Relaxed point defects in Y2CS (P63/mmc)

Each is one defect in a periodic cell, named by the atoms that it adds and removes. Nearby atoms may have rearranged, and its site needn't be the most stable one. Unless it was free, the lattice is the bulk crystal's, which may come from another functional.

S in place of one C atom (C31S33Y64, charge +2), relaxed in r2SCAN:
128
Lattice="0 0 12.8961 7.4214 -12.8542 0 14.8427 0 0" pbc="T T T"
C 11.117 -12.853 0
C 5.572 -9.652 0.001
C 9.268 -9.656 0
C 12.986 -9.64 0.004
C 16.7 -9.641 0.003
C 3.711 -6.427 0.001
C 7.421 -6.428 0
C 11.132 -6.427 0.001
C 14.843 -6.425 0.002
C 1.85 -3.201 0.001
C 5.565 -3.212 -0.001
C 12.997 -3.198 0.001
S 0 0 0.001
C 7.422 0 0.001
C 11.148 -0.001 0.001
Y 5.557 -7.462 1.344
Y 9.289 -7.463 1.343
Y 3.737 -4.309 1.343
Y 7.423 -4.283 1.341
Y 11.11 -4.311 1.344
Y 5.603 -1.077 1.343
Y 9.243 -1.079 1.344
Y 11.142 -10.706 1.359
Y 14.844 -10.704 1.357
Y 18.546 -10.705 1.36
Y 7.424 -10.525 1.409
Y 12.995 -7.499 1.357
Y 16.695 -7.5 1.357
Y 14.845 -4.295 1.36
Y 2.018 -1.162 1.408
Y 12.827 -1.163 1.412
S 9.265 -11.79 3.201
S 12.987 -11.789 3.222
S 16.699 -11.789 3.221
S 20.422 -11.79 3.198
S 11.127 -8.566 3.22
S 14.843 -8.569 3.223
S 18.559 -8.567 3.222
S 7.422 -8.526 3.238
S 5.57 -5.353 3.225
S 9.272 -5.353 3.224
S 12.983 -5.352 3.222
S 16.704 -5.352 3.221
S 3.749 -2.164 3.238
S 11.094 -2.164 3.238
S 7.422 -2.147 3.225
S 14.843 -2.127 3.198
Y 7.424 -10.711 5.115
Y 11.134 -10.71 5.106
Y 14.846 -10.71 5.104
Y 18.555 -10.712 5.106
Y 5.565 -7.493 5.118
Y 9.284 -7.493 5.117
Y 12.991 -7.499 5.105
Y 16.699 -7.498 5.104
Y 3.715 -4.29 5.117
Y 7.424 -4.285 5.115
Y 11.131 -4.29 5.117
Y 14.847 -4.283 5.106
Y 1.858 -1.071 5.115
Y 5.575 -1.07 5.117
Y 9.273 -1.069 5.118
Y 12.991 -1.07 5.115
C 5.569 -9.645 6.449
C 9.274 -9.644 6.45
C 12.988 -9.641 6.445
C 16.699 -9.64 6.445
C 3.711 -6.427 6.449
C 11.132 -6.427 6.449
C 14.843 -6.426 6.445
C 1.853 -3.209 6.45
C 12.99 -3.21 6.448
C 0 0 6.449
C 3.705 0.001 6.449
C 7.421 0.001 6.449
C 11.138 0 6.449
C 7.422 -6.427 6.453
C 5.566 -3.213 6.453
C 9.276 -3.213 6.453
Y 9.274 -11.783 7.783
Y 12.992 -11.784 7.78
Y 16.69 -11.783 7.78
Y 20.407 -11.783 7.783
Y 7.418 -8.57 7.792
Y 11.133 -8.564 7.78
Y 14.84 -8.568 7.783
Y 18.55 -8.563 7.781
Y 5.565 -5.356 7.793
Y 9.274 -5.354 7.793
Y 12.981 -5.36 7.781
Y 16.7 -5.361 7.78
Y 3.709 -2.141 7.792
Y 7.418 -2.144 7.793
Y 11.131 -2.143 7.792
Y 14.84 -2.142 7.783
S 7.422 -10.726 9.7
S 11.17 -10.69 9.66
S 14.843 -10.706 9.673
S 18.516 -10.69 9.66
S 5.561 -7.501 9.677
S 9.282 -7.501 9.676
S 12.992 -7.5 9.674
S 16.694 -7.501 9.673
S 3.705 -4.287 9.676
S 7.421 -4.284 9.675
S 11.137 -4.287 9.677
S 14.843 -4.327 9.66
S 1.842 -1.063 9.699
S 5.566 -1.064 9.677
S 9.277 -1.065 9.676
S 12.999 -1.064 9.697
Y 9.437 -11.69 11.486
Y 20.247 -11.692 11.49
Y 7.42 -8.559 11.538
Y 5.569 -5.353 11.541
Y 9.269 -5.354 11.541
Y 14.84 -2.328 11.488
Y 3.718 -2.149 11.538
Y 7.42 -2.149 11.541
Y 11.122 -2.148 11.539
Y 13.022 -11.775 11.554
Y 16.661 -11.776 11.555
Y 14.841 -8.571 11.557
Y 11.155 -8.542 11.554
Y 18.527 -8.544 11.555
Y 12.975 -5.391 11.555
Y 16.707 -5.391 11.554
C 9.278 -3.213 12.894
